Relaxed surfaces of MgB7 (Imma)

Miller indices refer to the conventional cell with roughly a = 6.0 Å, b = 10.5 Å, c = 8.1 Å. A slab's termination, or an adsorbate's site, needn't be the most stable one. Unless it was free, the lattice is the bulk crystal's, which may come from another functional.

A (211) slab (112 B and 16 Mg atoms), relaxed in r2SCAN:
128
Lattice="7.2461 0 0 -2.9882 12.8689 0 0 0 24.9846" pbc="T T F"
Mg 1.331 12.255 7.213
B -0.244 5.145 7.522
B 0.283 6.673 7.511
B 5.14 1.549 7.623
B 6.384 0.509 7.7
Mg 0.09 2.84 7.834
B 1.463 9.549 7.779
B 3.71 11.835 7.764
B 3.356 1.352 7.867
B 5.635 6.009 7.896
B 0.349 8.282 7.989
B 4.605 8.959 7.989
Mg 3.421 6.778 8.105
B -1.379 7.881 8.116
B 2.733 2.883 8.395
B 2.414 10.727 8.376
B 3.814 4.342 8.502
B 3.03 9.096 8.514
B 4.541 2.754 8.618
B 4.197 10.476 8.599
B 0.845 5.428 8.896
Mg -0.666 10.489 8.883
B 2.962 0.048 9.05
B -0.892 5.122 9.212
B 1.116 7.195 9.185
B 2.181 4.362 9.279
B 6.992 0.362 9.411
B 5.567 6.765 9.537
B 3.354 1.741 9.602
B -0.413 7.994 9.643
B 1.412 11.512 9.614
B 5.114 4.026 9.723
B 2.581 8.016 9.835
B 1.906 2.72 10.029
B 4.397 11.542 9.998
B -1.569 12.799 10.041
B 3.684 5.014 10.108
B -0.081 6.306 10.217
B 4.872 2.398 10.377
B 4.103 6.686 10.445
B 2.829 12.34 10.403
B 0.648 1.515 10.477
B 6.1 1.253 10.732
Mg 4.491 8.907 10.838
B 0.973 10.435 11.021
B 2.494 4.019 11.066
B -0.079 8.994 11.073
Mg 0.652 12.864 11.117
Mg 2.107 6.406 11.156
B 1.751 8.823 11.223
B 3.278 2.426 11.256
B 4.321 3.828 11.332
Mg -0.179 3.918 11.383
B -1.828 11.617 11.483
B 3.624 11.356 11.675
B 1.424 0.519 11.779
B 0.087 6.204 11.905
B -0.596 10.47 11.97
B 5.868 0.099 12.105
B -0.108 1.337 12.188
B 4.316 6.545 12.211
B 2.373 10.168 12.21
B 0.597 7.875 12.29
B 2.796 1.405 12.531
B 1.732 4.746 12.454
B 0.943 11.144 12.695
B 4.636 4.813 12.797
B -0.834 8.851 12.774
B -2.777 12.474 12.774
B -1.34 6.051 12.879
B 2.135 8.549 13.014
B 1.453 12.815 13.08
B 3.104 5.631 13.205
B 5.161 7.663 13.31
B 3.368 7.402 13.502
Mg 4.706 2.232 13.601
B 0.207 2.322 13.653
B 1.25 3.724 13.728
B -0.212 10.196 13.761
Mg -0.567 12.613 13.829
B 2.034 2.131 13.919
Mg 0.887 6.155 13.867
B 1.619 10.025 13.911
B 0.567 8.584 13.963
Mg 4.294 10.112 14.147
B 5.674 4.898 14.253
B 3.879 4.635 14.507
B -2.563 12.333 14.54
B -0.345 3.752 14.608
B -1.29 6.679 14.581
B 1.62 12.713 14.768
B 0.844 1.136 14.876
B 3.109 6.22 14.943
B 2.622 3.431 14.955
B 4.389 7.477 14.986
B -1.041 11.003 15.15
B 6.66 2.124 15.261
B 1.952 11.025 15.341
B 1.173 4.409 15.382
B 0.127 7.507 15.371
B 3.219 12.254 15.448
B 4.782 5.788 15.573
B 2.346 1.788 15.705
B 5.42 1.029 15.772
B 0.424 11.824 15.799
B 1.565 6.102 15.935
B 3.683 0.722 16.088
Mg 2.205 8.53 16.102
B -0.013 3.396 16.366
B 4.588 8.543 16.386
B 0.714 1.808 16.483
B -1.49 9.923 16.47
B 1.794 3.268 16.59
B -0.874 8.292 16.609
B 2.919 11.138 16.869
Mg -1.881 12.241 16.88
B 4.18 10.06 16.995
B 1.19 10.737 16.996
B 6.139 0.141 17.089
B 1.172 4.799 17.118
Mg 4.438 3.311 17.151
B 5.076 7.184 17.221
B 0.077 9.47 17.205
B 5.39 5.641 17.284
B -0.612 4.601 17.362
B 4.772 1.005 17.463
B 1.256 12.346 17.474
Mg 0.208 6.764 17.771

A (112) slab (112 B and 16 Mg atoms), relaxed in r2SCAN with the first 50 atoms held:
128
Lattice="7.2461 0 0 -2.1791 10.8966 0 0 0 26.9298" pbc="T T F"
B 2.619 2.118 11.097
B 4.399 1.808 11.159
B 2.365 3.923 11.162
B 3.942 4.748 11.234
B 5.175 3.416 11.271
B 1.36 1.029 11.631
B -1.491 7.538 11.599
B 5.647 0.613 11.664
B 0.949 4.775 11.717
B 5.288 9.21 11.752
B 1.43 7.72 11.859
Mg -1.09 5.448 12.005
B 3.637 3.177 12.151
B -0.221 1.686 12.259
B 4.118 6.122 12.294
B -0.58 10.283 12.347
B 6.558 3.359 12.412
B 3.707 9.867 12.379
B -0.108 7.481 12.74
B 1.125 6.148 12.777
B 2.702 6.974 12.849
B 2.448 8.778 12.914
B 0.668 9.088 12.852
B 6.258 0.484 13.326
B 0.837 0.755 13.34
B 5.244 9.99 13.391
Mg 3.533 0.856 13.538
Mg 4.932 7.646 13.6
Mg 1.264 3.54 13.662
B 4.62 5.302 13.809
B 3.961 3.641 13.861
B 5.786 3.912 13.874
B 1.95 6.204 14.348
B 0.171 6.514 14.286
B -0.084 8.318 14.351
B 1.493 9.144 14.424
B 2.726 7.812 14.46
B 5.485 1.037 14.788
B 6.157 5.425 14.821
B 5.018 2.709 14.941
B 3.198 5.009 14.853
B -1.5 9.17 14.906
B 1.161 1.219 15.049
Mg 3.708 9.844 15.195
B 1.188 7.572 15.341
B 4.577 6.082 15.448
B 6.396 3.782 15.536
B 1.669 10.518 15.483
B 3.437 3.366 15.569
B 4.109 7.754 15.601
Mg 0.886 9.44 7.051
Mg 5.887 3.473 7.419
B 0.103 7.392 7.43
B -0.661 5.787 7.517
Mg 4.126 5.818 7.581
B 1.009 6.065 7.652
B 4.6 8.274 8.13
B 2.949 8.519 8.083
Mg 1.355 1.023 8.182
B 2.598 10.347 8.332
B 1.638 7.476 8.438
B -1.883 9.817 8.355
B 6.365 0.194 8.469
B 0.737 3.072 8.518
B -1.324 7.185 8.485
B 0.418 4.759 8.589
B 3.866 3.399 8.659
B 3.354 0.154 8.796
B 6.615 1.847 9.034
B 1.857 5.818 9.15
B 0.066 8.221 9.051
B 6.137 5.51 9.249
B 3.831 9.548 9.183
B -0.261 9.92 9.168
B 2.301 3.044 9.428
B 3.523 1.759 9.509
B 5.123 2.591 9.634
B 3.085 4.663 9.672
B 4.87 4.402 9.767
B -0.687 7.008 10.135
B 0.43 5.594 10.219
B 1.106 7.245 10.151
Mg 3.797 7.333 10.343
Mg 0.207 3.183 10.532
B 7.07 0.867 10.558
Mg 1.663 9.78 10.589
B 4.236 10.138 10.736
B -1.176 10.434 10.655
B 6.878 0.975 15.923
B -1.296 10.554 15.936
B 2.453 0.496 16.021
B 2.184 2.309 16.1
B 0.39 2.606 16.061
B 3.794 4.873 16.543
B 5.608 5.107 16.466
B 4.949 3.5 16.61
Mg 4.654 1.144 16.675
Mg 0.909 5.647 16.661
B 2.198 9.7 17.002
B 1.487 8.075 17.064
Mg -1.351 8.315 17.148
B 3.295 8.284 17.073
B -0.439 10.623 17.51
B 4.998 10.87 17.451
B 6.884 1.808 17.563
B 2.524 1.397 17.718
B 1.264 2.678 17.654
B 2.783 5.37 18.043
B 5.971 5.761 18.007
B 0.745 9.48 18.036
B 3.754 9.796 18.007
B 2.478 7.05 18.147
B 0.97 1.08 18.21
B 5.385 2.474 18.188
B 5.593 4.145 18.429
B 1.407 4.267 18.378
B 4.076 1.36 18.639
B 4.395 5.398 18.552
B 2.176 10.552 18.628
B -0.02 4.912 18.717
B 3.916 8.07 18.741
B 0.897 7.791 18.771
B -0.424 6.785 19.05
B 5.207 6.973 18.981
Mg 3.348 3.427 19.128
B 2.418 7.956 19.61
B 1.499 9.248 19.57
B 3.091 9.396 19.557

A (123) slab (140 B and 20 Mg atoms), relaxed in r2SCAN with the first 61 atoms held:
160
Lattice="7.2461 0 0 2.6182 15.6212 0 0 0 25.2719" pbc="T T F"
B 1.36 0.931 10.574
B 3.637 3.14 10.644
B 1.125 6.176 10.65
B 5.647 0.531 10.691
B 6.558 3.371 10.862
B 7.026 1.702 11.054
Mg 4.932 7.811 11.15
B 2.839 13.919 11.246
B 3.306 12.25 11.438
B 4.217 15.09 11.609
B 7.162 8.622 11.748
B 8.739 9.445 11.65
B 6.228 12.481 11.656
B 8.504 14.69 11.726
B 4.62 5.559 11.833
Mg 1.264 3.803 12.049
B 2.726 8.148 11.958
B 7.417 6.842 12.053
B 5.746 9.569 12.118
B 3.961 3.943 12.223
B 5.786 4.211 12.18
B 1.95 6.551 12.176
B 6.258 0.743 12.344
B 0.837 1.011 12.302
Mg 3.708 10.288 12.262
B 5.465 14.024 12.348
B 8.915 11.006 12.407
Mg 3.533 1.151 12.476
B 7.245 13.733 12.472
B 4.689 12.427 12.567
B 2.795 15.016 12.692
B 6.157 5.885 12.798
B 7.499 11.953 12.777
B 3.198 5.485 12.915
B 8.434 8.094 12.869
B 5.922 11.13 12.874
B 4.109 8.325 13.087
B 4.577 6.656 13.279
Mg 2.483 12.765 13.375
B 5.018 3.252 13.471
B 5.485 1.583 13.663
B 6.396 4.423 13.834
B 1.161 1.814 13.88
B 6.29 14.399 13.875
B 3.437 4.023 13.951
B 4.713 13.576 13.973
B 2.171 10.513 14.057
B 7.524 13.102 14.183
Mg 6.062 8.757 14.273
B 4.968 11.796 14.278
B 3.297 14.523 14.342
B 1.512 8.897 14.447
B 3.337 9.165 14.405
B 6.747 11.506 14.401
B 5.634 5.966 14.526
Mg 8.505 15.242 14.487
B 3.848 0.339 14.632
B 7.645 3.357 14.573
B 3.809 5.697 14.569
B 2.178 3.066 14.696
Mg 1.084 6.105 14.701
Mg 7.468 8.546 6.898
B 8.977 15.051 7.32
Mg 1.244 0.419 7.467
B 3.754 2.672 7.525
B 6.111 4.96 7.516
B 1.93 5.34 7.528
B 4.965 11.223 7.593
B 6.001 9.972 7.702
B 2.933 13.852 7.707
B 7.421 14.635 7.679
B 6.583 6.505 7.848
B 4.237 9.741 7.79
B 3 4.113 7.94
B 8.362 6.722 7.912
B 2.211 12.297 7.891
B 7.884 12.377 7.901
B 4.872 3.871 8.024
B 5.923 15.147 7.968
B 6.265 0.892 8.09
Mg 3.592 7.3 8.083
B 2.257 2.476 8.184
B 7.641 5.166 8.233
B 5.091 2.07 8.343
B 6.471 11.604 8.325
B 3.483 1.207 8.418
B 3.493 11.277 8.436
B 4.539 14.125 8.486
Mg 7.307 2.955 8.578
B 8.66 13.805 8.61
B 4.901 12.444 8.78
B 5.285 8.996 9.015
B 5.749 7.327 9.177
B 6.681 10.122 9.378
B 3.903 4.506 9.455
B 1.405 7.543 9.459
B 3.699 9.781 9.504
B 7.082 0.607 9.635
B 2.305 3.65 9.584
B 5.16 3.188 9.761
B 2.607 1.866 9.877
B 0.909 4.577 9.939
Mg 6.562 14.051 9.876
B 3.599 14.894 9.909
B 4.386 1.583 9.975
Mg 6.15 5.352 10.048
B 7.898 9.062 10.129
Mg 8.819 11.404 10.059
B 4.114 11.452 10.113
B 5.915 11.681 10.07
B 9.037 14.63 10.064
B 4.098 6.068 10.161
B 2.438 8.795 10.248
B 7.124 7.479 10.347
B 5.241 10.09 10.453
B 2.693 7.009 10.56
B 6.861 1.759 14.797
B 2.442 1.285 14.997
B 4.969 4.394 14.968
B 3.717 10.81 14.979
B 0.852 0.45 15.082
B 5.979 13.041 15.065
B 8.018 10.472 15.157
B 8.922 13.263 15.335
Mg 4.604 2.146 15.451
B 2.18 11.595 15.483
B 2.564 8.213 15.732
B 6.036 6.864 15.946
B 2.934 6.522 15.975
B 3.97 9.344 16.043
B 6.879 2.908 16.22
B 1.273 3.762 16.169
B 8.26 9.034 16.206
B 6.996 15.473 16.332
B 7.142 1.058 16.513
B 2.514 2.498 16.506
Mg 3.671 13.439 16.505
B 1.691 0.843 16.611
B 5.29 8.336 16.648
B 5.435 3.745 16.698
B 1.445 5.441 16.712
B 4.485 6.773 16.739
B 3.311 10.906 16.717
B 6.125 13.829 16.67
B 8.179 14.07 16.732
B 5.647 5.43 16.783
B 6.945 8.094 16.777
B 8.777 10.643 16.845
B 7.304 6.275 16.878
Mg 5.69 10.94 16.904
B 0.948 2.293 17.025
B 5.45 15.305 16.959
B 2.59 9.332 17.13
B 5.883 0.059 17.228
Mg 3.474 4.731 17.339
B 4.098 2.609 17.414
B 4.615 1.08 17.536
B 7.991 11.768 17.676
B 7.072 12.996 17.651
Mg 1.835 7.405 17.969

A (112) slab (112 B and 16 Mg atoms), relaxed in r2SCAN with the first 47 atoms held:
128
Lattice="7.2461 0 0 -2.1791 10.8966 0 0 0 27.0151" pbc="T T F"
B 2.726 7.812 11.209
B 1.493 9.144 11.173
B 5.485 1.037 11.537
B 3.198 5.009 11.603
B 6.157 5.425 11.57
B 5.018 2.709 11.69
B -1.5 9.17 11.656
B 1.161 1.219 11.798
Mg 3.708 9.844 11.944
B 1.188 7.572 12.09
B 4.577 6.082 12.197
B 1.669 10.518 12.232
B 3.437 3.366 12.318
B 6.396 3.782 12.285
B 4.109 7.754 12.35
B 6.869 0.98 12.678
B -1.324 10.544 12.715
B 2.432 0.473 12.787
B 0.398 2.587 12.791
B 2.178 2.277 12.852
B 4.975 3.489 13.33
B 3.809 4.879 13.265
B 5.634 5.151 13.278
Mg 4.663 1.145 13.538
Mg 1.084 5.252 13.477
Mg -1.185 7.935 13.6
B 2.171 9.698 13.747
B 1.512 8.036 13.799
B 3.337 8.307 13.812
B 7.147 0.013 14.225
B -0.354 1.817 14.289
B -0.499 10.599 14.286
B 2.456 1.311 14.398
B 1.223 2.643 14.362
B 3.036 5.432 14.727
B 5.477 2.669 14.845
B 0.749 9.405 14.792
B 3.709 9.82 14.759
B 2.569 7.105 14.879
B 5.958 5.614 14.987
Mg 3.438 3.343 15.133
B 0.918 1.071 15.279
B 1.4 4.017 15.421
B 2.128 10.477 15.386
B 3.84 1.253 15.539
B 0.988 7.762 15.507
B 3.948 8.178 15.474
Mg 3.137 0.15 6.832
Mg 0.555 2.993 7.016
B -0.069 0.906 7.354
B -1.164 10.416 7.447
B 4.385 10.323 7.606
B 4.385 1.849 7.994
B 2.693 2.084 8.078
B 5.122 3.378 8.163
B 2.37 3.905 8.221
Mg 6.15 5.406 8.213
B 3.951 4.637 8.274
B 5.675 0.7 8.364
B 1.412 0.996 8.435
B 5.517 7.483 8.49
B 5.281 9.174 8.506
B 0.936 4.553 8.736
B 4.204 6.292 8.908
B 1.379 7.738 8.903
B -0.182 1.73 8.995
B 3.635 3.099 9.08
B -0.51 3.431 9.119
B 3.688 9.902 9.121
B -0.592 10.245 9.135
B -0.177 7.432 9.412
B 1.083 6.131 9.467
B 2.715 6.98 9.548
B 0.624 9.103 9.631
B 2.44 8.821 9.669
B 6.26 0.521 10.067
B 0.823 0.733 10.09
Mg 3.65 0.686 10.119
B 5.222 9.992 10.147
Mg 1.49 3.172 10.433
B 4.648 5.275 10.509
Mg 4.955 7.604 10.469
B 5.813 3.937 10.598
B 3.989 3.649 10.661
B 0.162 6.494 11.029
B 1.959 6.185 11.063
B -0.094 8.311 11.111
B 5.675 4.046 15.883
B 4.428 5.371 15.87
B 0.001 4.881 15.963
B -0.26 6.693 16.049
B 5.192 6.997 16.017
B 3.17 9.538 16.395
B 1.357 9.267 16.488
Mg 2.204 5.558 16.629
B 2.516 7.905 16.568
Mg -1.486 9.936 16.552
Mg 5.741 1.634 16.879
B 1.93 3.19 16.947
B 1.236 1.549 16.992
B 3.041 1.776 17.001
B 4.717 4.361 17.393
B -0.719 4.093 17.453
B 4.441 6.194 17.524
B -1.178 7.054 17.614
B 0.076 5.761 17.662
B 3.465 3.292 17.944
B 3.56 10.121 17.936
B 0.502 2.956 17.972
B 0.379 9.752 17.992
B 2.237 0.53 18.082
B 5.768 5.445 18.202
B 2.948 6.895 18.153
B -1.015 8.652 18.336
B 3.195 8.537 18.531
B 1.907 4.031 18.593
B 1.61 5.72 18.601
B 1.983 9.807 18.585
B 0.674 1.267 18.682
B 3.659 1.595 18.671
B 4.815 9.321 18.711
B 4.968 0.477 18.917
B 6.61 0.234 19.002
Mg 0.942 7.79 19.051
B 2.159 1.465 19.512
B 1.154 2.758 19.631
B 2.872 2.92 19.564
Mg 6.027 2.286 20.047

A (101) slab (84 B and 12 Mg atoms), relaxed in r2SCAN with the first 47 atoms held:
96
Lattice="7.2461 0 0 -0.2697 7.2411 0 0 0 30.0101" pbc="T T F"
B 2.5 3.768 11.605
B -0.086 6.259 11.605
B 7.125 0.833 11.736
B 4.325 3.53 11.736
B 2.8 0.784 12.05
Mg 7.021 3.527 11.959
B 4.167 6.448 12.05
Mg 2.129 5.97 12.605
B 1.727 3.915 13.161
B 0.091 5.492 13.161
Mg 4.753 1.172 13.252
B 0.203 1.169 13.475
B 4.649 3.867 13.475
B 2.028 0.932 13.606
B 4.344 5.682 13.606
B 1.26 2.481 14.035
B 5.921 4.972 14.035
B 3.111 4.469 14.16
B 0.593 6.895 14.16
B 6.925 2.168 14.888
B 5.666 3.381 14.888
B 6.686 0.378 14.969
B 2.639 1.78 15.041
B 3.887 3.075 14.969
Mg 0.905 4.699 15.005
B 5.169 6.323 15.041
B 3.389 6.018 15.122
B 2.13 7.231 15.122
B 1.217 2.503 15.85
B 5.945 4.93 15.85
B 3.135 4.427 15.975
B 0.549 6.918 15.975
B 0.051 1.226 16.404
B 4.712 3.717 16.404
B 1.876 0.989 16.535
B 4.406 5.532 16.535
Mg 4.572 0.985 16.758
B 1.719 3.906 16.849
B 0.082 5.483 16.849
Mg 6.926 3.429 17.405
B 6.525 1.374 17.96
B 4.888 2.951 17.96
Mg 2.034 5.872 18.051
B 2.2 1.325 18.274
B 4.73 5.869 18.274
B 1.895 3.14 18.405
B 6.555 5.631 18.405
Mg 1.877 5.709 7.628
B 3.01 0.563 8.466
B 3.939 6.65 8.466
B 2.619 3.721 8.732
B -0.137 6.376 8.732
B 7.103 0.753 9.021
B 4.246 3.506 9.021
B 1.444 0.234 9.231
B 3.262 2.164 9.207
B 3.668 5.072 9.231
B 5.53 6.96 9.207
B 2.095 4.698 10.138
B 0.859 5.889 10.138
B 0.667 1.641 10.245
B 1.879 2.9 10.167
B 5.103 4.348 10.245
B 6.317 5.606 10.167
Mg 3.799 0.183 10.347
B 6.104 1.326 10.294
B 4.856 2.528 10.294
B 1.433 0.222 11.06
B 3.657 5.06 11.06
B 3.254 2.234 11.183
B 5.6 6.955 11.183
B 3.457 2.443 18.828
B 5.801 7.166 18.828
B 0.65 1.922 18.96
B 5.384 4.341 18.96
Mg 5.551 2.001 19.648
B 3.215 0.832 19.699
B 4.2 6.865 19.699
B 1.427 0.515 19.786
B 2.734 3.801 19.838
B 3.95 5.066 19.786
B -0.061 6.495 19.838
B 0.942 3.492 19.876
B 6.943 4.691 19.876
B 3.512 2.414 20.75
B 5.77 7.22 20.75
B 0.664 1.881 20.791
B 5.343 4.354 20.791
B 2.264 1.283 21.153
B 1.953 2.973 21.238
B 6.386 5.683 21.238
B 4.686 5.931 21.153
B 6.319 1.587 21.529
B 5.108 2.753 21.529
Mg 4.239 0.64 22.331
Mg -0.042 3.717 22.302

A (111) slab (140 B and 20 Mg atoms), relaxed in r2SCAN:
160
Lattice="10.0551 0 0 -3.5294 11.4871 0 0 0 24.9994" pbc="T T F"
Mg 3.914 5.68 7.148
B 3.676 2.827 7.36
Mg 0.834 5.672 7.642
B 5.15 2.156 7.737
Mg 0.916 0.451 7.832
B 6.78 2.298 7.772
B 0.309 9.465 7.815
B 4.641 9.481 7.833
B 8.503 1.237 7.855
B 7.358 3.998 7.891
B 5.94 6.611 7.867
B 3.696 1.182 8.063
B -0.352 2.398 8.1
B -1.338 9.797 8.136
B 6.326 9.778 8.107
B -0.992 4.08 8.174
B 6.221 5.149 8.191
B 2.504 7.178 8.17
B -0.644 8.167 8.162
B 2.886 3.896 8.293
Mg -1.877 6.227 8.315
B 5.619 8.155 8.299
B 4.899 11.069 8.372
B 2.521 2.237 8.523
B 0.052 11.018 8.48
B 1.132 8.206 8.638
B 8.107 2.687 8.679
B 3.842 8.262 8.698
B 1.578 10.002 8.89
B 3.372 10.043 8.876
B 4.128 2.537 9.102
B 2.586 5.322 9.125
B 1.013 2.213 9.271
B -1.673 8.821 9.549
B 6.621 8.873 9.616
B 6.185 10.614 9.647
Mg 5.889 0.849 9.663
B -0.495 4.712 9.79
B -1.232 10.599 9.752
B 5.613 4.95 9.85
B -0.186 7.819 9.893
B 5.162 7.94 10.084
B 4.413 10.803 10.137
B 0.997 0.104 10.219
B 1.192 5.075 10.24
Mg 9.313 1.37 10.271
B 3.916 5.171 10.306
Mg 2.617 7.096 10.348
B 1.119 9.009 10.326
B 0.475 10.678 10.263
B 7.488 2.609 10.367
B 4.559 3.537 10.392
B 3.844 9.136 10.419
B 0.593 3.418 10.487
B -0.153 6.253 10.637
B 5.191 6.382 10.839
B -0.569 9.319 10.818
Mg 2.637 1.608 10.92
B 6.219 3.634 10.93
B 5.496 9.509 10.875
B 8.918 3.605 10.996
B 7.517 0.606 11.248
B -1.601 5.32 11.152
B 6.663 5.373 11.216
B 2.486 8.929 11.481
B 3.447 4.144 11.708
B 1.64 4.137 11.752
Mg 7.476 7.735 11.808
B 0.562 0.152 11.921
B 1.169 5.867 11.853
B 0.966 11.47 11.88
B 3.886 5.895 12.011
B 4.891 3.15 12.085
B 0.167 3.187 12.243
B 6.173 0.361 12.331
B 8.888 0.419 12.408
B -0.559 6.039 12.392
B 5.984 10.235 12.432
Mg 7.541 2.371 12.5
B 2.516 6.847 12.5
Mg 0.749 8.114 12.5
B -1.017 9.381 12.499
B 6.195 4.322 12.592
B 5.569 5.993 12.568
B 2.057 10.189 12.607
B -1.145 4.38 12.668
B 4.861 1.554 12.756
B 0.137 1.591 12.915
B -2.388 10.333 12.989
B 4.466 4.589 13.079
B 0.532 4.758 13.12
B 0.329 10.361 13.147
B 3.388 0.604 13.248
Mg 4.077 8.493 13.191
B 1.58 0.597 13.292
B -0.988 7.299 13.519
B 7.565 4.135 13.752
B 3.099 10.908 13.847
B 4.89 10.855 13.783
B 6.165 1.136 14.003
B 8.863 1.107 14.069
Mg 2.39 3.133 14.079
B 6.058 6.719 14.124
B 2.067 6.909 14.182
B 6.362 9.846 14.16
B 1.651 9.975 14.363
B 4.434 1.323 14.513
B 0.468 1.204 14.607
B 7.595 2.132 14.633
B 7.709 7.093 14.58
Mg 5.77 3.371 14.729
B 1.023 5.55 14.736
B 0.379 7.219 14.673
Mg -1.119 9.133 14.651
B -2.418 11.057 14.694
B 4.03 4.637 14.781
B 0.306 11.154 14.759
B 7.141 5.425 14.863
B 6.391 8.288 14.915
B 1.684 8.409 15.107
B 5.94 11.278 15.149
B 5.523 0.029 15.21
B 2.73 5.629 15.248
Mg -0.861 3.892 15.336
B 5.369 5.614 15.353
B 4.932 7.355 15.383
B 3.171 7.407 15.45
B 4.014 2.529 15.729
B 0.9 2.204 15.898
B -1.088 10.907 15.874
B -1.874 6.186 16.124
B -0.08 6.226 16.109
B 6.976 2.054 16.321
B -2.344 7.966 16.301
B 0.367 8.022 16.361
B 2.507 2.504 16.477
B 1.446 5.21 16.519
B 6.654 5.159 16.627
B 2.142 0.845 16.706
B 5.934 8.074 16.7
Mg 3.375 10.001 16.684
B 6.019 0.661 16.826
B 2.142 8.061 16.838
B -1.006 9.05 16.829
B 5.332 11.079 16.809
B 5.38 2.343 16.9
B 1.332 3.559 16.937
B 2.836 6.431 16.864
B 5.227 6.45 16.892
B 7.725 0.743 17.109
B 6.58 3.504 17.145
B 5.613 9.617 17.132
B 8.302 2.443 17.228
Mg 4.112 4.29 17.168
B 6.912 6.747 17.166
B 1.189 6.763 17.184
B -0.123 2.585 17.262
Mg 0.664 10.556 17.358
B 1.352 1.914 17.64
Mg -2.416 10.548 17.852

A (123) slab (140 B and 20 Mg atoms), relaxed in r2SCAN with the first 53 atoms held:
160
Lattice="7.2461 0 0 2.6182 15.6212 0 0 0 25.347" pbc="T T F"
Mg 3.533 1.151 10.71
B 7.245 13.733 10.706
B 4.689 12.427 10.801
B 2.795 15.016 10.927
B 6.157 5.885 11.033
B 7.499 11.953 11.011
B 8.434 8.094 11.104
B 5.922 11.13 11.109
B 3.198 5.485 11.15
B 4.109 8.325 11.321
B 4.577 6.656 11.513
Mg 2.483 12.765 11.609
B 5.018 3.252 11.705
B 5.485 1.583 11.897
B 1.161 1.814 12.115
B 6.396 4.423 12.068
B 6.29 14.399 12.11
B 3.437 4.023 12.185
B 4.713 13.576 12.207
B 2.171 10.513 12.292
B 7.524 13.102 12.417
Mg 6.062 8.757 12.508
B 4.968 11.796 12.512
B 3.337 9.165 12.64
B 6.747 11.506 12.636
B 3.297 14.523 12.577
B 1.512 8.897 12.682
Mg 8.505 15.242 12.722
B 7.645 3.357 12.807
B 3.809 5.697 12.804
B 5.634 5.966 12.761
B 3.848 0.339 12.866
B 2.178 3.066 12.931
Mg 1.084 6.105 12.935
B 6.869 1.76 13.026
B 2.432 1.286 13.236
B 4.975 4.349 13.151
B 0.855 0.463 13.334
B 3.709 10.839 13.258
B 5.985 13.048 13.328
B 7.996 10.439 13.375
B 8.907 13.279 13.546
B 2.128 11.611 13.738
Mg 4.663 2.098 13.834
B 2.569 8.206 13.93
B 3.036 6.537 14.122
B 1.223 3.732 14.334
B 5.958 6.769 14.34
B 3.948 9.377 14.293
B 6.893 2.909 14.432
B 8.235 8.977 14.41
B 6.969 15.467 14.517
B 2.456 2.435 14.642
Mg 0.655 2.513 7.045
B 4.922 8.838 7.397
B 5.48 7.325 7.546
Mg 6.147 5.23 7.71
B 7.075 0.603 7.827
B 3.688 9.872 7.761
B 1.374 7.645 7.967
B 6.78 10.363 7.957
Mg 6.772 13.944 8.068
B 2.705 1.864 8.243
B 2.316 3.689 8.214
Mg 8.945 11.485 8.233
B 8.972 14.653 8.241
B 3.967 4.519 8.267
B 4.142 6.198 8.277
B 4.121 11.435 8.311
B 5.918 11.732 8.33
B 3.38 14.993 8.333
B 4.339 1.631 8.374
B 5.132 3.21 8.352
B 0.901 4.461 8.44
B 7.856 9.107 8.387
B 7.052 7.448 8.483
B 2.437 8.856 8.495
B 5.247 10.099 8.641
B 1.391 0.903 8.799
B 1.052 6.171 8.82
B 2.693 7.016 8.761
B 5.641 0.595 8.902
B 6.736 3.416 9.029
B 3.578 3.076 9.112
B 7.056 1.724 9.262
Mg 4.976 7.805 9.516
B 2.806 13.907 9.491
B 3.339 12.284 9.639
B 4.235 15.041 9.837
B 8.715 9.453 9.924
B 6.218 12.479 9.919
B 4.62 5.529 10.02
B 7.135 8.629 10.015
B 8.497 14.72 9.981
B 2.722 8.148 10.195
B 7.39 6.834 10.277
B 5.804 4.221 10.389
B 1.941 6.53 10.38
B 5.752 9.584 10.381
Mg 3.702 10.293 10.441
B 0.85 1.004 10.529
Mg 1.341 3.605 10.513
B 3.973 3.969 10.513
B 6.284 0.757 10.56
B 8.896 11.013 10.642
B 5.459 14.011 10.594
B 7.158 1.127 14.743
B 5.504 3.859 14.787
B 1.683 0.863 14.861
B 3.167 10.873 14.914
Mg 5.675 11.306 14.926
B 6.27 13.855 14.915
Mg 3.465 14.086 14.927
B 8.082 14.084 14.869
Mg 3.45 4.569 14.984
B 1.397 5.29 15.041
B 5.2 8.344 15.052
B 8.608 10.639 15.055
B 4.429 6.722 15.237
B 7 8.039 15.159
B 7.259 6.248 15.412
B 2.515 9.306 15.41
B 5.912 0.144 15.473
B 5.685 5.433 15.511
B 0.91 2.387 15.563
B 5.513 15.423 15.598
B 3.841 2.587 15.817
B 4.311 0.936 15.96
Mg 2.218 7.014 15.98
B 7.256 13.06 16.157
B 3.536 11.743 16.299
B 7.566 11.398 16.402
B 6.07 8.719 16.601
B 5.667 13.901 16.632
B 8.712 14.195 16.564
B 1.919 4.75 16.747
B 4.44 7.865 16.672
B 4.706 6.043 16.94
B 7.322 7.449 16.932
B 5.246 0.007 17.049
B 6.539 5.812 17.047
B 6.212 10.424 16.966
B 1.947 11.562 16.966
B 1.089 3.252 17.099
B 3.113 3.52 17.125
Mg 5.604 3.597 17.134
B 3.117 10.301 17.121
B 2.743 13.147 17.052
B 2.978 8.656 17.184
B 4.813 11.203 17.206
B 4.367 12.974 17.174
B 6.228 15.495 17.255
B 7.188 14.196 17.386
B 5.766 7.26 17.462
B 3.432 5.085 17.627
B 7.732 4.723 17.67
Mg 8.176 9.644 17.819
Mg 2.285 1.545 17.938
B 1.613 7.517 17.903
B 1.939 5.91 18.039
